Relaxed structures: Au3Pt on amorphous HfSiO4

The learned potential PET-MAD made the oxide and the electrode by melting and quenching. DFT then relaxed the atoms toward forces of 0.1 eV/Å.

A periodic stack of oxide and electrode (Au56Hf19O76Pt18Si19), relaxed in r2SCAN:
188
Lattice="10.5 0 0 0 10.5 0 0 0 27.8411" pbc="T T T"
Hf 3.399 7.915 0.039
O 6.8 6.91 0.186
O 6.414 2.263 0.369
O 0.507 0.94 0.466
Si 9.535 1.706 0.595
O 1.569 8.995 0.614
O 5.24 9.049 0.741
O 0 6.379 1.167
Si 6.567 8.149 1.205
Hf 9.873 8.255 1.202
O 8.005 8.889 1.151
Hf 5.413 0.754 1.271
O 3.62 6.536 1.393
O 5.609 4.794 1.539
O 3.084 3.85 1.638
O 3.387 0.849 1.732
O 8.57 4.662 1.933
Si 4.067 5.1 1.96
O 8.888 1.866 2.063
Hf 6.968 3.514 2.176
Hf 1.616 10.362 2.188
Si 9.719 5.666 2.397
O 6.695 0.211 2.569
O 10.177 9.789 2.559
O 5.272 2.288 2.667
O 6.372 7.6 2.727
O 8.967 7.093 2.902
Hf 3.399 2.475 3.073
O 2.371 8.846 3.15
Hf 8.489 0.17 3.429
O 3.941 5.001 3.609
O 0.194 5.238 3.59
O 1.675 1.193 3.714
Si 7.624 7.565 3.774
O 6.847 3.982 4.088
O 8.008 8.989 4.351
Si 2.48 8.407 4.714
O 7.391 6.452 4.89
O 3.739 7.373 4.909
O 3.577 1.967 5.044
O 8.89 1.139 5.073
Si 3.849 5.753 5.067
O 1.152 7.601 5.181
Si 2.359 0.938 5.253
Si 6.731 5.025 5.3
Hf 0.655 5.689 5.458
O 2.706 9.855 5.461
O 10.062 3.728 5.783
O 2.516 5.162 5.769
O 5.215 5.316 5.801
O 1.243 1.366 6.316
Hf 9.872 1.781 6.618
O 7.555 4.517 6.589
Si 9.121 4.406 6.985
O 9.854 5.854 7.035
O 9.255 3.191 8.034
Au 3.872 8.467 8.541
Au 6.595 9.235 8.539
Au 4.601 0.729 8.628
Au 6.002 6.555 8.633
Au 8.791 7.539 8.635
Au 9.565 10.315 8.624
Au 7.262 1.409 8.666
Au 5.387 3.678 8.657
Au 1.173 7.955 8.692
Au 1.879 0.189 8.758
Pt 3.372 5.715 8.776
Au 2.836 2.811 9.001
Au 9.629 3.766 10.75
Au 1.849 4.547 10.773
Au 7.648 5.916 10.794
Au 10.387 6.625 10.799
Au 6.87 3.15 10.909
Pt 1.091 1.758 10.966
Au 4.805 5.206 11.043
Au 2.723 7.326 11.026
Au 6.109 0.457 11.139
Pt 8.87 1.081 11.069
Au 5.473 8.15 11.103
Au 8.267 8.799 11.063
Au 0.559 9.507 11.079
Au 3.317 10.41 11.151
Au 2.434 2.918 13.131
Au 0.327 4.99 13.078
Au 8.033 4.303 13.176
Pt 10.153 2.146 13.252
Au 5.236 3.671 13.308
Au 8.798 7.042 13.3
Au 1.085 7.796 13.344
Pt 7.342 1.589 13.396
Au 3.177 5.7 13.38
Au 6.007 6.439 13.361
Au 3.845 8.679 13.39
Au 9.542 9.909 13.441
Pt 1.78 0.196 13.489
Au 4.55 0.978 13.47
Au 6.739 9.287 13.466
Pt 0.667 3.47 15.366
Au 8.56 2.783 15.564
Pt 8.118 5.43 15.629
Pt 0.371 6.1 15.58
Pt 5.886 2.55 15.741
Au 8.389 0.144 15.828
Pt 0.534 0.911 15.779
Au 3.15 2.269 15.789
Pt 5.497 5.139 15.845
Au 2.973 7.487 15.764
Au 5.74 7.765 15.774
Au 5.672 10.42 15.841
Au 8.482 8 15.857
Au 0.53 8.764 15.937
Pt 2.96 10.146 15.884
Pt 2.816 4.902 15.967
Pt 9.831 4.438 17.474
Pt 4.519 3.805 17.881
Pt 9.772 1.866 17.959
Au 4.478 1.054 18.092
Au 7.183 1.242 18.145
Au 7.226 3.929 18.051
Au 4.408 8.823 18.073
Au 7.104 8.999 18.098
Pt 5.677 6.276 18.251
Au 1.779 1.119 18.396
Au 1.75 3.882 18.373
Au 8.299 6.545 18.374
Au 9.743 9.656 18.363
Au 3.044 6.349 18.465
Au 0.415 6.664 18.557
Au 1.824 8.941 18.659
Au 3.486 2.663 20.078
O 5.781 6.475 20.392
O 6.814 9.196 20.707
Si 6.565 7.651 21.159
O 4.271 0.332 21.612
O 2.567 5.975 21.776
O 7.928 7.057 21.829
O 5.254 4.017 21.887
Hf 4.496 5.895 22.028
O 9.793 9.019 22.019
O 10.457 6.466 22.174
Hf 5.98 10.106 22.225
O 5.416 7.907 22.34
Si 9.323 7.543 22.425
O 6.731 1.542 22.486
O 1.961 10.047 22.591
Si 1.274 5.691 22.695
Si 3.199 0.543 22.778
O 0.913 4.141 22.824
Si 6.145 3.115 22.858
O 2.717 2.047 23
O 10.264 1.414 23.103
O 7.662 3.713 23.132
Hf 0.246 9.964 23.431
O 7.321 9.5 23.611
Hf 8.502 2.07 23.748
O 4.351 5.755 23.958
O 4.09 0.065 24.148
O 9.18 7.763 24.146
Hf 1.27 2.772 24.156
O 1.546 6.247 24.232
O 5.462 2.872 24.3
Si 7.669 8.359 24.684
O 6.867 7.015 24.924
O 9.689 3.15 25.032
O 1.028 8.885 24.961
O 9.783 0.212 25.378
O 7.47 1.377 25.419
O 1.983 1.008 25.468
O 2.203 3.851 25.453
Hf 3.225 5.521 25.525
Si 3.52 0.389 25.653
Hf 0.334 7.05 25.723
O 7.683 9.224 26.07
Si 8.347 0.194 26.153
Hf 5.848 2.743 26.242
O 9.718 5.495 26.234
Si 9.139 4.01 26.332
O 7.488 4.168 26.308
O 4.833 4.453 26.474
Hf 6.243 5.98 26.463
O 4.503 7.002 26.502
O 4.575 1.19 26.577
O 3.086 9.611 26.57
O 2.011 6.789 26.749
Hf 0.986 10.03 26.677
O 10.098 8.47 27.029
O 9.571 3.107 27.611
O 8.573 0.624 27.666

A periodic stack of oxide and electrode (Au56Hf19O76Pt18Si19), relaxed in r2SCAN:
188
Lattice="10.5 0 0 0 10.5 0 0 0 27.5099" pbc="T T T"
O 5.065 0.111 0.281
O 8.759 0.279 0.302
O 1.276 3.695 0.263
O 2.478 9.651 0.322
O 1.622 6.786 0.44
O 3.723 4.558 0.496
O 3.247 1.897 0.855
O 7.441 8.087 0.881
Hf 5.641 8.732 0.869
Si 2.664 3.455 0.998
Hf 1.086 8.622 1.169
O 9.762 2.387 1.514
Hf 8.498 6.579 1.509
Si 9.514 0.811 1.62
O 5.747 3.152 1.718
Hf 4.967 1.419 1.916
O 9.484 4.774 1.991
O 0.352 10.476 2.007
O 6.849 5.605 2.092
O 4.616 8.054 2.431
O 6.282 10.369 2.445
O 9.921 7.752 2.543
O 2.572 3.605 2.601
Si 6.308 4.263 2.79
O 8.668 0.73 3.026
O 2.281 9.148 3.087
O 7.494 3.424 3.494
Hf 9.436 3.402 3.454
Si 3.629 8.342 3.619
Si 7.421 10.314 3.592
O 4.337 1.416 3.789
O 7.87 8.773 3.819
O 5.151 4.625 3.895
O 0.905 2.117 4.031
Si 1.853 3.493 4.013
Si 9.37 8.178 4.045
Hf 1.144 0.05 4.059
O 0.736 4.654 4.168
O 3.049 7.042 4.402
O 10.249 9.374 4.669
O 4.349 9.28 4.753
O 9.289 6.845 4.927
O 6.989 0.514 4.969
O 2.978 3.588 5.155
Si 4.478 4.261 5.319
O 9.241 3.833 5.407
Hf 5.291 1.286 5.485
O 2.146 10.263 5.72
Hf 10.226 5.413 5.877
Si 3.046 6.692 5.998
O 5.361 3.147 6.08
O 4.224 5.597 6.218
Si 3.524 9.548 6.162
O 1.583 6.158 6.424
O 3.367 8.075 6.816
O 4.447 0.143 6.893
Pt 0.506 7.039 8.182
Au 0.219 9.755 8.25
Au 10.372 2.018 8.439
Au 9.455 4.687 8.505
Au 8.286 7.362 8.569
Au 7.942 10.148 8.659
Au 7.626 2.412 8.886
Au 6.624 5.054 9.002
Au 5.563 7.68 9.131
Au 5.243 10.463 9.35
Au 4.918 2.741 9.456
Au 3.847 5.357 9.536
Au 2.704 7.924 9.716
Au 2.432 0.175 9.794
Au 2.14 2.871 9.98
Au 1.099 5.426 10.282
Pt 10.324 8.073 10.468
Au 10.063 0.335 10.714
Au 9.736 3.12 10.929
Pt 8.569 5.721 10.99
Au 7.591 8.496 11.048
Au 7.261 0.784 11.215
Pt 6.917 3.542 11.484
Au 4.685 8.801 11.643
Au 5.766 6.085 11.673
Au 4.372 1.058 11.842
Au 4.107 3.812 12.01
Pt 2.984 6.45 12.108
Pt 1.845 9.084 12.148
Au 1.581 1.286 12.456
Pt 1.351 3.991 12.643
Au 0.13 6.552 12.734
Pt 9.605 9.23 12.913
Pt 9.25 1.433 13.17
Pt 8.883 4.194 13.247
Au 7.811 6.881 13.364
Pt 6.805 9.645 13.426
Au 6.435 1.945 13.63
Au 4.88 7.401 14.047
Au 3.724 10.001 14.15
Au 3.557 2.239 14.349
Au 3.341 5.008 14.411
Au 2.007 7.694 14.485
Pt 0.945 10.193 14.75
Au 0.78 2.449 14.939
Au 0.531 5.165 15.138
Pt 9.775 7.758 15.233
Pt 8.75 10.338 15.363
Au 8.48 2.602 15.523
Au 8.283 5.338 15.617
Au 6.996 8.056 15.732
Au 5.889 0.09 15.839
Au 5.644 2.949 16.045
Au 5.573 5.679 16.128
Pt 2.807 3.545 16.712
Au 2.963 6.518 16.662
Pt 2.849 9.43 16.677
Au 1.386 1.235 17.412
Au 0.161 9.278 17.414
Au 0.161 3.779 17.709
Au 0.225 6.54 17.659
Au 3.989 1.233 17.817
Au 9.262 1.33 17.898
Au 7.841 3.814 18.016
Au 7.993 6.655 17.976
Au 7.955 9.421 18.023
Au 5.062 9.246 18.307
Au 6.597 1.339 18.386
Au 4.861 3.796 18.584
Pt 4.863 6.595 18.669
Au 2.395 5.096 18.943
Au 2.427 7.974 18.943
Pt 6.619 5.321 19.946
Au 6.797 8.011 20.082
O 0.243 0.642 20.575
O 0.978 8.492 20.736
O 10.288 3.328 20.967
O 4.804 2.413 21.312
O 7.786 4.197 21.341
O 9.882 5.943 21.272
Si 0.457 1.973 21.541
Si 0.374 9.802 21.462
O 2.083 2.15 21.613
Si 9.346 4.47 21.673
O 9.475 9.035 21.991
Hf 5.879 3.879 22.119
Si 3.578 1.819 22.173
Hf 0.475 7.218 22.301
O 3.748 0.23 22.42
O 4.593 5.267 22.559
O 2.481 7.687 22.714
O 10.153 1.49 22.87
O 1.198 9.998 22.884
O 1.324 5.485 23.225
O 9.484 4.361 23.294
O 3.784 2.634 23.589
Hf 3.287 6.124 23.689
Hf 8.517 8.936 23.717
Hf 3.125 9.395 23.684
O 6.899 10.116 23.663
O 6.656 3.582 23.904
O 7.306 7.375 23.912
O 1.17 3.035 24.066
Si 0.392 4.409 24.085
O 10.12 7.581 24.173
O 4.596 7.73 24.223
Hf 0.647 1.146 24.582
Si 6.055 7.404 24.943
Si 3.475 3.053 25.124
O 9.366 10.237 25.096
Si 6.219 10.28 25.109
O 4.606 10.459 25.08
O 3.287 4.683 25.222
O 2.057 10.174 25.183
O 2.199 6.997 25.402
O 0.123 4.917 25.599
O 5.931 5.952 25.668
O 2.396 2.036 25.809
Hf 6.395 3.975 25.755
O 7.139 0.888 25.909
O 6.427 8.783 25.857
O 4.823 2.755 26.006
O 9.871 1.921 26.076
Hf 0.264 7.013 26.07
Si 8.737 0.744 26.252
Hf 3.344 0.461 26.718
O 7.941 3.623 26.849
Hf 3.249 6.173 26.984
O 10.392 8.602 27.157
O 9.335 6.053 27.309
O 4.517 7.563 27.277
Hf 9.808 3.976 27.507

A periodic stack of oxide and electrode (Au56Hf19O76Pt18Si19), relaxed in r2SCAN:
188
Lattice="10.5 0 0 0 10.5 0 0 0 27.2058" pbc="T T T"
Hf 1.567 2.374 0.227
O 3.73 5.586 0.419
O 10.161 2.104 0.513
Hf 0.116 6.517 0.637
Si 2.494 9.215 0.737
O 1.571 7.896 0.808
O 8.487 9.906 0.902
O 5.809 7.361 1.286
O 1.658 0.007 1.396
Si 5.486 8.95 1.366
O 9.18 7.337 1.521
O 3.888 9.093 1.584
O 2.593 2.664 1.908
O 8.007 3.03 1.924
O 0.655 5.149 1.98
Hf 4.742 5.924 2.004
O 5.163 3.712 2.058
O 6.394 9.5 2.588
Si 3.929 2.705 2.738
Si 6.706 3.653 2.67
Hf 8.561 8.885 2.65
O 6.81 5.28 2.913
O 4.721 1.341 2.962
Si 1.021 10.479 2.961
O 10.417 9.332 3.114
O 0.292 1.389 3.288
O 3.582 6.591 3.409
Si 0.374 5.234 3.558
Hf 9.018 2.058 3.728
O 8.099 0.348 3.83
O 9.269 5.072 3.818
O 2.278 10.222 3.94
O 6.786 2.799 4.035
O 7.958 7.455 4.026
Hf 6.015 0.434 4.138
O 3.663 3.536 4.098
Si 7.871 5.882 4.14
O 1.004 6.612 4.15
O 1.048 3.993 4.378
Si 2.55 6.748 4.663
O 4.777 9.535 4.69
Si 3.232 9.642 5.116
Si 2.486 3.93 5.163
O 7.27 5.178 5.457
O 2.715 8.13 5.474
O 8.833 2.538 5.599
O 2.799 5.463 5.644
O 5.832 1.372 5.987
Hf 6.948 3.355 6.186
O 2.497 2.848 6.335
O 3.201 0.176 6.361
O 5.046 3.64 6.684
Hf 4.105 1.865 7.029
Au 9.743 2.605 7.598
Au 9.943 10.391 7.849
Au 9.632 7.745 7.871
Au 7.206 6.487 8.424
Au 1.821 7.711 8.364
Au 7.353 9.229 8.351
Au 4.73 4.705 8.615
Au 2.001 4.976 8.58
Au 9.805 5.184 8.577
Au 4.554 7.461 8.687
Au 2.138 10.447 8.661
Pt 7.479 3.832 8.839
Au 4.867 10.128 9.128
Au 7.951 1.218 9.335
Au 5.296 2.243 9.762
Au 2.551 2.526 9.757
Pt 10.362 2.783 10.102
Au 0.113 0.115 10.532
Au 10.38 7.865 10.524
Au 6.418 8.031 10.73
Pt 3.51 5.161 10.947
Au 2.844 7.829 10.93
Au 6.286 5.162 10.966
Au 0.763 5.287 11.093
Au 3.142 0.221 11.321
Pt 6.495 0.224 11.37
Pt 8.748 4.313 11.674
Pt 8.398 6.928 12.169
Au 8.814 1.719 12.318
Pt 8.821 9.56 12.326
Au 6.289 2.829 12.449
Au 3.472 2.94 12.597
Au 0.72 3.078 12.847
Au 5.03 6.647 12.846
Au 0.97 0.381 13.126
Au 0.633 8.184 13.139
Pt 2.365 6.007 13.252
Pt 6.452 8.9 13.321
Au 3.349 8.778 13.385
Au 4.778 0.64 13.529
Pt 10.116 5.561 13.694
Pt 7.322 5.112 13.907
Au 4.614 4.611 14.619
Pt 8.766 8.078 14.706
Au 8.676 0.354 14.873
Au 8.942 3.133 14.931
Au 6.336 2.261 15.246
Au 1.718 4.417 15.324
Au 0.768 1.853 15.514
Au 3.538 2.232 15.5
Au 6.243 7.185 15.531
Pt 0.59 9.659 15.589
Pt 0.705 6.961 15.697
Au 3.47 7.003 15.691
Au 6.155 9.997 15.71
Au 3.313 9.966 15.784
Pt 8.883 5.752 16.119
Pt 6.604 4.619 16.607
Au 9.456 8.492 17.548
Au 9.555 0.719 17.692
Au 9.478 3.41 17.833
Au 1.818 8.501 17.818
Au 1.821 0.631 17.938
Au 1.723 3.243 17.888
Au 4.6 0.706 18.028
Au 4.485 3.332 18.043
Au 1.7 5.875 17.968
Au 4.6 8.562 17.978
Au 7.053 2.147 18.149
Au 4.503 5.945 18.181
Au 7.039 7.257 18.338
Au 7.144 9.957 18.254
Pt 9.488 5.982 18.575
Pt 6.909 4.685 19.112
O 1.83 5.214 20.422
O 1.142 8.251 20.441
Si 1.202 6.659 20.836
O 10.104 6.295 20.874
O 3.912 0.255 21.002
O 9.316 9.558 20.998
O 6.652 9.913 20.96
O 1.242 0.15 21.39
O 2.528 2.529 21.416
O 6.814 4.739 21.378
Si 0.363 9.29 21.47
Si 5.129 9.849 21.609
Si 2.616 0.951 21.707
O 4.721 8.299 21.663
Si 7.915 9.14 21.675
Hf 8.507 5.622 21.832
O 7.712 7.54 21.895
O 2.122 6.765 22.232
Hf 2.13 4.322 22.258
O 3.98 5.028 22.353
O 9.289 3.895 22.514
O 0.225 8.591 22.932
Hf 5.7 4.301 23.018
O 8.761 1.232 23.065
Hf 4.161 7.114 23.142
O 5.32 10.496 23.092
O 0.627 2.354 23.346
O 7.734 9.479 23.287
O 2.786 0.852 23.396
O 6.566 2.615 23.356
Si 9.509 2.569 23.395
O 0.813 5.305 23.636
O 5.952 6.178 23.645
O 2.856 8.69 23.784
O 8.546 6.08 23.93
Hf 7.005 0.85 23.998
O 2.737 3.404 24.136
Hf 1.31 7.376 24.094
Si 1.938 2.002 24.245
Hf 7.235 7.716 24.197
O 5.304 8.38 24.559
O 3.049 6.344 24.748
Hf 4.027 9.941 24.824
O 9.188 3.075 24.967
Hf 9.889 5.059 25.028
O 5.082 4.03 25.085
O 5.16 1.204 25.279
O 1.671 1.387 25.674
O 0.203 6.813 25.735
O 7.833 0.643 25.863
Hf 3.221 4.73 25.924
O 7.882 8.468 25.875
Si 5.175 2.656 26.037
O 2.977 9.574 26.442
O 1.341 4.173 26.453
O 3.737 2.829 26.775
Si 7.611 9.802 26.788
O 6.529 2.841 26.877
O 9.165 4.837 26.925
Hf 8.545 2.913 27.023
O 5.995 9.694 27.201

A periodic stack of oxide and electrode (Au56Hf19O76Pt18Si19), relaxed in r2SCAN:
188
Lattice="10.5 0 0 0 10.5 0 0 0 27.0307" pbc="T T T"
Hf 4.093 5.659 0.036
O 6.073 5.966 0.028
O 9.238 2.009 0.293
O 9.972 6.825 0.271
Hf 4.983 2.105 0.417
Si 0.335 2.111 0.481
O 6.73 3.042 0.525
O 3.888 10.488 0.465
O 0.966 0.618 0.621
O 1.956 5.261 0.924
O 7.602 7.867 0.951
Si 8.215 3.01 1.074
O 8.824 4.484 1.112
Hf 1.106 7.048 1.199
O 10.236 9.019 1.404
O 3.489 2.433 1.712
O 5.958 1.028 1.88
O 0.648 2.824 1.926
Hf 8.654 6.265 1.915
O 2.171 9.077 1.874
Si 3.72 9.793 1.922
Si 0.831 10.098 1.876
O 4.13 5.584 2.109
O 4.843 8.669 2.211
Hf 2.546 3.935 2.284
O 8.298 2.252 2.617
O 10.482 6.328 2.829
Si 6.855 1.502 3.095
O 3.599 0.265 3.195
O 0.535 0.345 3.261
O 7.659 5.282 3.388
O 8.087 7.846 3.485
Si 3.986 5.857 3.728
Hf 6.055 8.454 3.728
O 7.295 0.056 3.807
Hf 10.413 2.324 3.873
O 1.384 3.861 3.975
O 2.446 6.413 3.959
O 3.821 4.263 4.14
O 6.252 2.468 4.199
O 5.181 6.768 4.281
O 9.578 4.047 4.716
Si 3.85 0.065 4.801
Si 8.197 4.935 4.843
Hf 0.712 5.68 4.778
Si 8.924 7.936 4.876
O 10.444 8.444 4.927
O 5.111 9.572 4.993
O 9.357 0.811 5.163
O 1.218 1.781 5.336
O 2.529 9.804 5.33
Si 7.889 0.126 5.363
O 9.048 6.354 5.382
O 4.052 1.515 5.495
Hf 0.7 10.261 5.644
Hf 2.795 3.234 5.651
O 7.952 8.996 5.688
O 7.18 4.367 5.916
Hf 5.993 2.763 6.175
O 6.978 0.961 6.344
O 1.62 4.779 6.293
O 4.341 3.715 6.736
Au 1.349 8.429 8.024
Pt 1.323 5.764 8.135
Au 9.456 9.855 8.202
Au 1.415 0.655 8.3
Au 9.47 1.98 8.407
Au 9.291 4.621 8.418
Au 3.853 6.827 8.426
Au 3.753 9.53 8.524
Au 9.415 7.225 8.581
Au 5.836 0.699 8.68
Au 6.838 6.096 8.809
Pt 7.042 3.095 9.013
Au 7.135 8.769 9.068
Au 4.696 4.403 9.2
Au 3.509 1.985 9.251
Au 1.173 3.354 9.635
Pt 7.854 0.717 10.496
Au 1.376 6.836 10.523
Au 0.001 0.23 10.769
Pt 9.11 3.276 10.85
Au 5.229 9.268 10.896
Au 9.062 6.208 11.138
Au 4.229 6.545 11.109
Au 2.69 10.36 11.109
Au 5.572 2.085 11.224
Au 6.612 4.753 11.42
Au 3.308 3.81 11.59
Au 8.623 8.91 11.84
Au 0.685 4.64 12.191
Au 1.277 1.88 12.515
Au 0.882 8.744 12.527
Au 6.418 7.394 12.609
Pt 6.495 0.022 12.944
Au 9.023 1.429 12.89
Au 2.416 6.55 13.21
Au 3.887 1.449 13.343
Au 8.706 4.263 13.347
Au 3.837 8.968 13.287
Au 4.827 5.146 13.607
Pt 9.479 7.005 13.719
Au 6.332 2.808 13.865
Pt 2.383 3.689 14.251
Pt 7.598 8.717 14.758
Au 10.157 9.996 14.817
Pt 7.205 5.963 14.878
Au 0.09 2.231 15.103
Pt 7.775 0.832 15.189
Pt 0.221 5.14 15.234
Pt 1.138 7.746 15.256
Au 2.385 10.26 15.273
Pt 5.195 10.452 15.339
Au 5.086 7.652 15.465
Pt 3.083 5.829 15.766
Au 8.236 3.515 15.944
Pt 3.672 2.085 16.058
Au 5.423 4.318 16.223
Pt 9.115 7.113 16.362
Pt 1.756 3.712 16.87
Pt 6.295 1.687 17.206
Au 2.969 8.327 17.275
Au 6.901 9.438 17.373
Au 0.198 9.024 17.536
Au 9.013 0.809 17.605
Au 1.319 1.083 17.581
Au 6.705 6.653 17.689
Au 1.138 6.261 17.844
Au 4.086 0.273 18.105
Au 9.884 3.286 18.275
Au 4.049 5.858 18.372
Au 4.282 3.09 18.534
Au 7.128 3.928 18.478
Au 9.119 5.86 18.743
Au 4.951 8.373 19.093
Au 1.795 4.004 19.461
O 0.506 8.606 20.076
O 8.643 9.88 20.493
O 6.904 1.392 20.626
O 4.906 3.12 20.867
Si 10.12 9.618 21.036
Si 7.399 0.035 21.328
O 1.062 6.192 21.402
Si 1.123 7.76 21.375
O 6.133 9.478 21.377
Si 6.302 2.612 21.525
O 0.478 0.31 21.643
O 2.014 3.689 21.586
O 7.513 3.672 21.804
O 2.324 8.565 22.026
O 10.24 8.416 22.279
Hf 3.654 2.932 22.509
O 5.115 7.318 22.741
O 7.932 0.353 22.818
O 3.229 0.969 22.788
Si 6.09 8.605 22.76
O 7.587 8.056 22.903
O 5.744 2.141 23.002
O 4.171 4.829 22.98
Hf 1.09 4.882 22.97
Hf 1.808 10.28 23.072
O 9.553 5.695 23.359
Hf 8.119 4.193 23.583
Si 5.083 5.94 23.621
O 10.302 3.408 23.811
Hf 9.161 7.557 23.87
O 6.561 5.418 24.021
O 5.683 9.633 23.973
O 2.245 3.403 24.098
O 1.624 6.465 24.165
O 0.961 0.981 24.462
Hf 7.045 0.989 24.497
Si 0.946 2.567 24.66
O 2.854 8.93 24.656
O 7.853 2.722 24.794
O 4.151 6.475 24.966
Si 2.673 7.319 24.999
O 10.233 8.665 25.132
O 5.268 1.136 25.641
O 7.883 7.502 25.569
Hf 4.474 9.799 25.612
O 7.955 10.334 25.897
O 0.947 2.891 26.262
O 5.476 8.4 26.446
O 4.197 3.846 26.646
O 2.545 7.285 26.631
Si 6.696 7.383 26.699
Hf 9.082 8.936 26.67

A periodic stack of oxide and electrode (Au56Hf19O76Pt18Si19), relaxed in r2SCAN:
188
Lattice="10.5 0 0 0 10.5 0 0 0 28.1221" pbc="T T T"
O 1.695 9.692 0.123
Hf 8.357 6.245 0.207
O 10.168 2.914 0.316
O 4.51 8.256 0.449
O 6.926 5.033 1.015
O 9.564 10.498 1.034
Si 5.747 3.917 1.095
O 4.255 4.663 1.156
Hf 0.879 6.698 1.49
O 2.963 6.627 1.721
Si 1.752 9.812 1.748
Hf 10.002 1.795 1.839
O 9.681 5.667 1.828
O 7.835 7.557 1.857
Si 4.661 8.797 2.067
Hf 7.86 9.62 2.057
O 1.611 4.581 2.231
O 0.724 8.637 2.243
O 5.922 9.812 2.158
O 1.262 0.778 2.32
Si 3.147 5.117 2.326
O 3.248 9.57 2.276
O 5.975 3.127 2.472
O 8.11 1.551 2.625
O 4.952 7.589 3.086
Si 7.266 2.739 3.401
Hf 7.715 6.116 3.399
O 8.199 4.095 3.533
O 0.096 2.692 3.586
O 1.064 6.625 3.575
O 8.878 9.227 3.704
Hf 0.139 4.809 3.799
O 3.788 4.815 3.754
Hf 10.467 8.24 4.319
Hf 1.505 1.425 4.38
O 3.375 1.851 4.355
O 9.329 6.378 4.469
O 1.422 9.846 4.534
O 6.622 2.281 4.794
O 6.572 6.459 4.877
O 4.404 9.483 4.937
Hf 4.925 7.526 5.141
O 1.561 4.411 5.156
Si 3.117 4.904 5.289
Hf 4.812 2.21 5.591
O 3.369 6.439 5.688
O 4.019 3.901 6.186
Si 1.259 9.892 6.24
O 0.967 1.001 6.257
O 0.152 8.712 6.273
Si 4.236 9.758 6.531
O 4.708 0.767 6.894
O 5.129 8.496 7.049
O 2.665 9.558 6.952
Au 0.701 4.857 9.131
Au 8.642 3.676 9.164
Au 0.698 7.534 9.17
Au 8.654 8.969 9.221
Au 3.191 3.477 9.313
Au 8.693 6.309 9.258
Au 5.848 8.967 9.263
Au 5.911 3.695 9.392
Au 3.207 6.185 9.46
Pt 0.588 10.157 9.547
Au 8.486 1.073 9.624
Pt 0.543 2.25 9.606
Au 5.959 6.319 9.553
Au 5.504 1.098 9.661
Au 3.088 8.843 10.055
Pt 2.85 0.976 10.181
Pt 6.937 10.135 11.456
Au 7.05 2.433 11.758
Au 9.706 3.223 11.827
Au 1.984 3.912 11.776
Pt 4.759 4.868 11.793
Au 7.516 5.205 11.826
Au 10.409 5.947 11.765
Au 5.174 7.923 11.835
Au 8.375 7.885 11.771
Au 0.6 8.71 11.874
Pt 4.234 2.229 12.028
Au 0.667 0.948 12.077
Au 2.664 6.745 12.178
Au 3.335 10.175 12.718
Au 8.632 0.553 13.479
Au 5.757 0.746 13.841
Au 6.894 8.774 13.916
Pt 5.647 3.535 13.96
Pt 5.78 6.216 13.957
Au 2.259 2.149 14.111
Au 0.479 4.411 14.114
Au 8.552 6.449 14.149
Pt 3.188 4.904 14.179
Au 0.756 7.238 14.24
Au 8.414 3.456 14.252
Au 0.821 10.06 14.407
Au 3.627 7.989 14.498
Pt 3.615 0.164 15.486
Pt 9.268 0.46 16.119
Au 6.873 2.172 16.137
Au 3.924 3.072 16.139
Au 9.468 8.147 16.224
Au 0.334 2.719 16.273
Au 6.738 4.805 16.305
Pt 6.766 7.447 16.288
Pt 6.677 10.075 16.263
Au 9.421 5.23 16.526
Au 1.64 5.27 16.547
Au 4.234 5.954 16.469
Au 1.751 8.128 16.68
Pt 1.335 0.276 16.966
Pt 4.435 8.683 17.078
Pt 4.819 1.026 17.721
Pt 8.405 9.612 18.314
Au 2.433 2.266 18.603
Au 5.362 3.591 18.639
Au 8.217 6.877 18.611
Au 9.97 1.64 18.843
Au 8.076 4.073 18.808
Au 5.522 6.549 18.823
Au 0.408 6.882 18.825
Au 7.239 1.458 18.941
Au 0.3 4.19 18.992
Pt 0.449 9.639 19.075
Au 2.986 4.837 19.152
Au 5.908 9.402 19.212
Au 3.106 10.143 19.238
Au 2.989 7.5 19.263
O 5.64 5.972 21.046
O 10.173 9.431 21.082
O 8.174 7.501 21.399
O 2.186 1.412 21.647
Hf 0.372 0.737 21.787
Hf 4.062 5.075 21.851
Si 9.54 8.189 21.911
O 4.111 3.166 22.147
O 8.131 4.442 22.146
O 0.154 7.051 22.076
O 9.649 2.195 22.189
O 2.441 5.935 22.426
Hf 7.129 6.094 22.356
Si 3.342 1.846 22.688
O 0.236 4.493 22.741
Si 9.366 3.646 22.812
Si 0.927 5.944 22.942
O 4.395 0.649 22.952
O 9.215 8.886 23.354
O 5.302 5.714 23.519
O 0.69 0.115 23.628
O 6.58 9.132 23.631
O 7.146 1.543 24.086
O 2.624 2.16 24.124
O 7.77 6.836 24.141
Si 7.911 8.431 24.174
Hf 5.684 0.259 24.331
O 8.907 3.487 24.41
O 0.858 6.313 24.511
O 3.548 4.432 24.714
Si 7.472 2.815 25.015
O 6.279 3.914 25.038
Si 5.061 4.985 24.976
Si 0.942 10.351 25.177
Si 2.613 3.244 25.311
O 1.097 3.637 25.625
O 2.508 10.372 25.586
O 8.111 9.031 25.737
O 0.379 8.87 25.754
O 5.163 1.408 25.857
O 10.465 0.734 26.205
O 5.469 9.305 26.204
Hf 0.792 6.924 26.317
O 4.908 5.744 26.399
O 8.059 2.54 26.488
O 2.772 7.709 26.534
Hf 9.883 3.4 26.555
O 3.254 2.872 26.762
Si 6.853 8.767 26.849
O 9.54 5.361 26.89
Hf 3.488 9.648 27.116
Si 4.546 1.992 27.209
O 7.023 7.233 27.255
Hf 9.668 9.7 27.307
O 1.706 5.897 27.822
Hf 3.714 6.49 27.797
O 5.628 2.938 27.966
O 10.039 7.696 27.961
O 7.619 9.65 27.994
O 4.068 0.755 28.117
